Relaxed point defects in SrBaTeSe (R3m)

Each is one defect in a periodic cell, named by the atoms that it adds and removes. Nearby atoms may have rearranged, and its site needn't be the most stable one. Unless it was free, the lattice is the bulk crystal's, which may come from another functional.

Ba in place of one Te atom (Ba13Se12Sr12Te11, charge -2), loosely relaxed in r2SCAN+rVV10:
48
Lattice="-9.3636 2.703 -7.685 -2.3409 -9.4607 -7.685 -11.7045 1.3515 7.685" pbc="T T T"
Ba -11.768 -4.128 -11.13
Se -11.778 -6.807 -9.304
Se -6.982 -6.82 -9.283
Se -14.083 -2.738 -9.33
Se -9.386 -2.673 -9.295
Sr -18.674 -5.668 -7.906
Sr -9.391 -5.444 -7.695
Sr -11.716 -1.36 -7.672
Sr -7.028 -1.359 -7.66
Sr -14.111 -5.437 -7.641
Ba -20.459 -3.122 -5.931
Te -4.642 -8.08 -5.787
Te -16.7 -4.052 -5.777
Te -7.007 -4.092 -5.779
Te -14.068 -0.001 -5.8
Te -9.342 0.012 -5.784
Te -9.386 -8.155 -5.747
Te -11.756 -4.085 -5.748
Ba -14.154 -2.699 -3.734
Ba -9.339 -2.699 -3.696
Ba -16.412 1.274 -3.668
Ba -11.691 1.414 -3.724
Ba -16.456 -6.769 -3.628
Ba -11.735 -6.801 -3.575
Ba -7.026 -6.777 -3.639
Ba -4.647 -2.773 -3.646
Ba -7.04 1.393 -3.578
Ba -18.594 -2.656 -3.208
Se -11.694 -1.164 -1.884
Se -14.13 -5.388 -1.809
Se -18.74 2.597 -1.757
Se -14.022 2.656 -1.765
Se -9.396 -5.419 -1.68
Se -7.011 -1.374 -1.728
Se -2.339 -1.374 -1.731
Se -16.268 -1.314 -1.577
Sr -11.839 -3.733 -0.577
Sr -16.353 -4.086 0.004
Sr -7.048 -4.048 -0.035
Sr -13.994 -0.014 0
Sr -9.37 -0.01 -0.013
Sr -4.681 -0.016 -0.01
Te -13.885 -2.924 1.902
Te -9.452 -2.807 1.89
Te -16.392 1.304 1.923
Te -11.728 1.309 1.951
Ba -11.705 -1.415 4.081
Sr -11.741 1.303 7.591

Ba in place of one Te atom (Ba13Se12Sr12Te11, charge +3, atomic moments summing to 0.2 μB), relaxed in r2SCAN+rVV10:
48
Lattice="-9.3636 2.703 -7.685 -2.3409 -9.4607 -7.685 -11.7045 1.3515 7.685" pbc="T T T"
Ba -11.852 -3.965 -10.809
Se -11.687 -6.77 -9.339
Se -6.959 -6.818 -9.34
Se -14.151 -2.701 -9.265
Se -9.338 -2.707 -9.327
Sr -18.545 -5.53 -7.748
Sr -14.075 -5.469 -7.588
Sr -9.34 -5.459 -7.647
Sr -16.401 -1.353 -7.636
Sr -11.733 -1.382 -7.594
Ba -22.057 -3.347 -6.365
Te -4.351 -8.064 -5.816
Te -6.995 -4.121 -5.802
Te -9.283 0.078 -5.781
Te -9.298 -8.16 -5.74
Te -16.448 -4.072 -5.709
Te -11.693 -4.086 -5.738
Te -14.035 0.024 -5.737
Ba -4.747 -2.779 -3.671
Ba -14.046 -2.688 -3.667
Ba -9.289 -2.681 -3.715
Ba -11.658 1.463 -3.684
Ba -16.383 -6.793 -3.629
Ba -11.655 -6.802 -3.628
Ba -7.011 -6.776 -3.606
Ba -16.391 1.315 -3.606
Ba -18.677 -2.752 -3.456
Ba -6.968 1.322 -3.515
Se -11.66 -1.106 -1.891
Se -2.498 -1.523 -1.842
Se -16.335 -1.37 -1.684
Se -7.025 -1.385 -1.703
Se -14.003 2.682 -1.734
Se -13.888 -5.478 -1.589
Se -9.417 -5.44 -1.615
Se -18.72 2.744 -1.609
Sr -11.484 -3.509 -0.429
Sr -0.312 -0.426 -0.366
Sr -16.374 -4.043 -0.046
Sr -18.679 -0.017 0.02
Sr -14.021 0.019 -0.014
Sr -9.306 0.036 0.014
Sr -4.688 -0.047 -0.013
Te -13.887 -2.911 1.881
Te -9.431 -2.846 1.933
Te -16.372 1.336 1.941
Te -11.69 1.274 1.964
Ba -11.671 -1.439 4.056

Ba in place of one Te atom (Ba13Se12Sr12Te11, charge +1, atomic moments summing to 0.9 μB), relaxed in r2SCAN+rVV10:
48
Lattice="-9.3636 2.703 -7.685 -2.3409 -9.4607 -7.685 -11.7045 1.3515 7.685" pbc="T T T"
Ba -11.775 -4.024 -10.888
Se -6.983 -6.789 -9.365
Se -11.714 -6.796 -9.251
Se -14.104 -2.695 -9.281
Se -9.337 -2.684 -9.256
Sr -18.66 -5.443 -7.744
Sr -16.361 -1.346 -7.673
Sr -14.073 -5.451 -7.604
Sr -9.345 -5.442 -7.643
Sr -11.706 -1.385 -7.626
Ba -22.2 -3.389 -6.093
Te -4.508 -8.104 -5.834
Te -6.982 -4.103 -5.799
Te -9.295 0.061 -5.787
Te -9.306 -8.148 -5.741
Te -16.433 -4.055 -5.727
Te -11.694 -4.081 -5.723
Te -14.003 0.011 -5.741
Ba -4.707 -2.768 -3.667
Ba -9.283 -2.669 -3.693
Ba -16.381 -6.774 -3.625
Ba -11.654 -6.802 -3.604
Ba -6.956 -6.789 -3.626
Ba -14.052 -2.708 -3.635
Ba -16.363 1.309 -3.613
Ba -11.629 1.443 -3.646
Ba -7.013 1.399 -3.558
Ba -18.763 -2.736 -3.538
Se -9.296 -5.391 -1.751
Se -2.449 -1.475 -1.82
Se -11.669 -1.204 -1.834
Se -16.359 -1.375 -1.702
Se -7.001 -1.347 -1.719
Se -18.712 2.647 -1.73
Se -14.022 2.688 -1.711
Se -13.91 -5.492 -1.592
Sr -11.483 -3.702 -0.347
Sr -0.198 -0.355 -0.349
Sr -16.379 -4.057 -0.055
Sr -18.676 -0.016 0.002
Sr -14.033 0.008 -0.005
Sr -9.316 0.007 0.02
Sr -4.676 -0.029 -0.016
Te -13.952 -2.843 1.859
Te -9.358 -2.789 1.905
Te -16.38 1.355 1.936
Te -11.692 1.285 1.97
Ba -11.688 -1.484 4.034

Sr in place of one Se atom (Ba12Se11Sr13Te12, charge +2), loosely relaxed in r2SCAN+rVV10:
48
Lattice="-9.3636 2.703 -7.685 -2.3409 -9.4607 -7.685 -11.7045 1.3515 7.685" pbc="T T T"
Sr -11.704 -6.753 -15.363
Ba -11.724 -4.004 -11.348
Se -6.943 -6.797 -9.385
Se -14.095 -2.672 -9.444
Se -9.359 -2.612 -9.387
Sr -11.692 -6.749 -7.873
Sr -18.824 -5.389 -7.71
Sr -14.603 -5.119 -7.699
Sr -11.704 -1.31 -7.729
Sr -8.819 -5.088 -7.646
Te -9.449 -8.072 -5.962
Te -11.722 -4.142 -5.963
Te -4.698 -8.099 -5.778
Te -14.076 -0.013 -5.806
Te -9.366 -0.014 -5.778
Te -21.107 -4.072 -5.741
Te -16.581 -3.977 -5.673
Te -6.799 -3.922 -5.684
Ba -7.05 -6.74 -3.709
Ba -14.075 -2.722 -3.678
Ba -9.368 -2.73 -3.708
Ba -16.419 1.34 -3.675
Ba -11.737 1.337 -3.683
Ba -6.992 1.314 -3.665
Ba -16.34 -6.76 -3.646
Ba -11.703 -6.752 -3.599
Ba -4.568 -2.635 -3.577
Ba -18.813 -2.753 -3.516
Se -14.027 -5.416 -1.765
Se -9.369 -5.405 -1.761
Se -11.729 -1.44 -1.795
Se -7.025 -1.404 -1.759
Se -16.383 -1.347 -1.755
Se -18.73 2.729 -1.764
Se -14.137 2.734 -1.798
Se -2.279 -1.313 -1.723
Sr -7.042 -4.062 -0.052
Sr -14.062 -0.005 -0.095
Sr -11.743 -4.143 -0.025
Sr -16.27 -4.045 -0.023
Sr -9.4 -0.623 -0.012
Sr -4.648 -0.015 -0.043
Sr -18.663 0.101 -0.022
Te -11.623 1.402 1.709
Te -13.985 -2.652 1.898
Te -16.313 1.386 1.899
Te -9.397 -2.909 2.017
Ba -11.688 -1.306 4.041

Sr in place of one Se atom (Ba12Se11Sr13Te12, charge +4), relaxed in r2SCAN+rVV10:
48
Lattice="-9.3636 2.703 -7.685 -2.3409 -9.4607 -7.685 -11.7045 1.3515 7.685" pbc="T T T"
Sr -11.704 -6.754 -15.36
Ba -11.726 -3.807 -11.491
Se -7.04 -6.804 -9.372
Se -14.059 -2.73 -9.439
Se -9.413 -2.688 -9.373
Sr -11.691 -6.754 -7.726
Sr -18.822 -5.384 -7.712
Sr -11.702 -1.305 -7.741
Sr -14.674 -5.082 -7.626
Sr -8.756 -5.05 -7.552
Te -9.48 -8.064 -6.019
Te -11.725 -4.175 -6.022
Te -14.128 -0.044 -5.86
Te -4.683 -8.102 -5.756
Te -9.361 0 -5.754
Te -21.131 -4.085 -5.695
Te -6.749 -3.893 -5.652
Te -16.623 -3.955 -5.643
Ba -11.891 1.247 -3.839
Ba -6.823 1.216 -3.807
Ba -7.042 -6.732 -3.694
Ba -9.355 -2.728 -3.694
Ba -16.344 -6.745 -3.614
Ba -14.092 -2.722 -3.647
Ba -16.429 1.324 -3.646
Ba -11.705 -6.755 -3.544
Ba -18.818 -2.753 -3.478
Ba -4.552 -2.625 -3.543
Se -14.026 -5.411 -1.751
Se -9.378 -5.41 -1.758
Se -11.687 -1.368 -1.814
Se -16.386 -1.348 -1.751
Se -7.059 -1.342 -1.754
Se -18.725 2.726 -1.751
Se -14.053 2.731 -1.815
Se -2.268 -1.306 -1.711
Sr -14.046 0.002 -0.156
Sr -7.074 -4.08 -0.073
Sr -4.644 -0.016 -0.056
Sr -11.737 -4.141 -0.025
Sr -16.273 -4.033 -0.031
Sr -18.656 0.093 -0.031
Sr -9.403 -0.705 0.061
Te -11.602 1.415 1.64
Te -13.979 -2.581 1.852
Te -16.25 1.356 1.852
Te -9.4 -2.955 2.046
Ba -11.677 -1.317 4.071

Sr in place of one Se atom (Ba12Se11Sr13Te12, charge +3, atomic moments summing to 0.2 μB), relaxed in r2SCAN+rVV10:
48
Lattice="-9.3636 2.703 -7.685 -2.3409 -9.4607 -7.685 -11.7045 1.3515 7.685" pbc="T T T"
Ba -11.725 -3.931 -11.402
Se -6.992 -6.793 -9.384
Se -14.079 -2.697 -9.445
Se -9.382 -2.655 -9.385
Sr -2.341 -9.458 -7.683
Sr -11.698 -6.751 -7.713
Sr -18.82 -5.389 -7.711
Sr -14.639 -5.097 -7.678
Sr -11.701 -1.3 -7.74
Sr -8.788 -5.071 -7.617
Te -9.453 -8.072 -5.997
Te -11.718 -4.145 -5.996
Te -4.691 -8.101 -5.775
Te -14.081 -0.018 -5.825
Te -9.363 -0.007 -5.773
Te -21.115 -4.074 -5.73
Te -16.593 -3.965 -5.669
Te -6.783 -3.916 -5.684
Ba -7.049 -6.737 -3.704
Ba -14.084 -2.712 -3.658
Ba -9.36 -2.732 -3.704
Ba -16.417 1.327 -3.658
Ba -11.795 1.303 -3.742
Ba -6.93 1.279 -3.717
Ba -11.7 -6.753 -3.56
Ba -16.356 -6.749 -3.63
Ba -4.565 -2.632 -3.574
Ba -18.805 -2.745 -3.512
Se -14.026 -5.415 -1.762
Se -9.368 -5.405 -1.757
Se -11.711 -1.403 -1.8
Se -7.038 -1.378 -1.76
Se -16.389 -1.35 -1.751
Se -18.727 2.728 -1.761
Se -14.097 2.729 -1.801
Se -2.276 -1.311 -1.723
Sr -7.044 -4.063 -0.058
Sr -14.073 -0.012 -0.11
Sr -4.638 -0.019 -0.056
Sr -11.74 -4.136 -0.027
Sr -16.272 -4.045 -0.03
Sr -9.396 -0.663 0.008
Sr -18.665 0.098 -0.029
Te -11.624 1.403 1.673
Te -13.986 -2.64 1.883
Te -16.307 1.38 1.884
Te -9.392 -2.921 2.016
Ba -11.685 -1.325 4.056

Sr in place of one Te atom (Ba12Se12Sr13Te11, charge +2), loosely relaxed in r2SCAN+rVV10:
48
Lattice="-9.3636 2.703 -7.685 -2.3409 -9.4607 -7.685 -11.7045 1.3515 7.685" pbc="T T T"
Ba -11.836 -3.968 -10.834
Se -6.976 -6.797 -9.381
Se -11.693 -6.766 -9.335
Se -14.146 -2.684 -9.272
Se -9.343 -2.697 -9.319
Sr -9.333 -5.451 -7.656
Sr -18.673 -5.436 -7.688
Sr -14.092 -5.462 -7.583
Sr -11.73 -1.377 -7.591
Sr -16.384 -1.332 -7.643
Sr -22.272 -3.366 -6.283
Te -4.434 -8.097 -5.801
Te -6.986 -4.115 -5.799
Te -9.312 0.02 -5.767
Te -9.291 -8.141 -5.743
Te -16.418 -4.064 -5.705
Te -11.697 -4.093 -5.736
Te -14.017 0.017 -5.725
Ba -4.726 -2.769 -3.692
Ba -9.289 -2.694 -3.704
Ba -16.375 -6.776 -3.624
Ba -11.644 -6.805 -3.615
Ba -6.981 -6.787 -3.628
Ba -18.751 -2.74 -3.572
Ba -14.033 -2.708 -3.632
Ba -16.349 1.332 -3.596
Ba -11.66 1.429 -3.645
Ba -6.982 1.387 -3.602
Se -2.472 -1.506 -1.839
Se -11.652 -1.186 -1.837
Se -9.321 -5.405 -1.726
Se -16.353 -1.385 -1.708
Se -7.007 -1.347 -1.733
Se -18.717 2.666 -1.704
Se -14.026 2.708 -1.695
Se -13.879 -5.506 -1.539
Sr -11.412 -3.631 -0.317
Sr -0.237 -0.447 -0.338
Sr -16.381 -4.061 -0.05
Sr -18.677 -0.024 0.009
Sr -14.02 -0.003 -0.004
Sr -9.298 0.043 0.011
Sr -4.677 -0.031 -0.011
Te -13.921 -2.921 1.895
Te -9.335 -2.718 1.942
Te -16.356 1.336 1.934
Te -11.69 1.288 1.972
Ba -11.676 -1.453 4.023

Sr in place of one Te atom (Ba12Se12Sr13Te11, charge +4), loosely relaxed in r2SCAN+rVV10:
48
Lattice="-9.3636 2.703 -7.685 -2.3409 -9.4607 -7.685 -11.7045 1.3515 7.685" pbc="T T T"
Ba -11.813 -3.973 -11.097
Se -7.013 -6.767 -9.385
Se -11.651 -6.732 -9.405
Se -9.357 -2.695 -9.384
Se -14.129 -2.727 -9.34
Sr -18.179 -5.701 -7.799
Sr -9.366 -5.412 -7.673
Sr -11.757 -1.402 -7.653
Sr -13.989 -5.431 -7.647
Sr -4.668 -5.397 -7.646
Sr -16.398 -1.361 -7.599
Sr -7.004 -1.354 -7.637
Sr -21.109 -4.054 -7.479
Te -4.573 -8.056 -5.764
Te -7.066 -4.089 -5.775
Te -9.272 0.041 -5.759
Te -9.345 -8.123 -5.733
Te -16.456 -4.063 -5.675
Te -11.708 -4.041 -5.737
Te -14.037 0.001 -5.726
Ba -11.711 -6.766 -3.761
Ba -4.796 -2.77 -3.66
Ba -11.605 1.407 -3.714
Ba -16.4 -6.773 -3.584
Ba -7.028 -6.759 -3.635
Ba -14.032 -2.685 -3.62
Ba -9.366 -2.713 -3.636
Ba -16.361 1.352 -3.613
Ba -18.617 -2.645 -3.398
Ba -7.008 1.205 -3.422
Se -2.563 -1.488 -1.822
Se -11.684 -1.14 -1.826
Se -13.856 2.62 -1.822
Se -7.081 -1.417 -1.653
Se -16.338 -1.326 -1.654
Se -13.858 -5.513 -1.464
Se -9.57 -5.525 -1.426
Se -18.721 2.928 -1.447
Sr -0.552 -0.343 -0.161
Sr -11.672 -3.418 -0.116
Sr -14.036 0.008 0.024
Sr -4.74 -0.03 0.031
Sr -9.349 0.061 0.037
Te -14.003 -2.775 1.967
Te -9.4 -2.76 2.014
Te -11.74 1.326 1.954
Te -16.422 1.413 1.967
Ba -11.722 -1.364 4.099

Sr in place of one Te atom (Ba12Se12Sr13Te11, charge +3, atomic moments summing to 0.2 μB), loosely relaxed in r2SCAN+rVV10:
48
Lattice="-9.3636 2.703 -7.685 -2.3409 -9.4607 -7.685 -11.7045 1.3515 7.685" pbc="T T T"
Ba -11.843 -3.969 -10.802
Se -6.979 -6.8 -9.388
Se -11.676 -6.769 -9.348
Se -14.14 -2.688 -9.265
Se -9.336 -2.705 -9.33
Sr -18.608 -5.475 -7.731
Sr -14.085 -5.468 -7.575
Sr -9.331 -5.455 -7.647
Sr -11.726 -1.374 -7.586
Sr -16.379 -1.34 -7.634
Te -4.43 -8.1 -5.801
Te -6.989 -4.115 -5.797
Te -9.291 0.047 -5.764
Te -9.281 -8.149 -5.744
Te -16.441 -4.071 -5.7
Te -11.693 -4.091 -5.738
Te -14.011 0.02 -5.727
Ba -4.734 -2.773 -3.684
Ba -14.03 -2.696 -3.654
Ba -9.289 -2.697 -3.713
Ba -16.381 -6.793 -3.634
Ba -11.636 -6.81 -3.634
Ba -6.983 -6.78 -3.622
Ba -16.348 1.328 -3.605
Ba -6.983 1.342 -3.559
Ba -11.656 1.429 -3.648
Ba -18.713 -2.724 -3.529
Se -2.478 -1.516 -1.845
Se -11.65 -1.175 -1.845
Se -9.337 -5.427 -1.691
Se -16.343 -1.383 -1.703
Se -7.012 -1.359 -1.727
Se -18.699 2.693 -1.669
Se -14.007 2.7 -1.709
Se -13.852 -5.514 -1.528
Sr -0.247 -0.47 -0.362
Sr -11.397 -3.606 -0.342
Sr -16.415 -4.04 -0.055
Sr -18.671 -0.021 0.016
Sr -14.014 0.014 -0.011
Sr -9.299 0.041 0.022
Sr -4.684 -0.048 -0.018
Sr -13.092 -5.955 1.33
Te -13.907 -2.911 1.901
Te -16.367 1.349 1.936
Te -9.353 -2.756 1.951
Te -11.685 1.282 1.975
Ba -11.663 -1.444 4.035
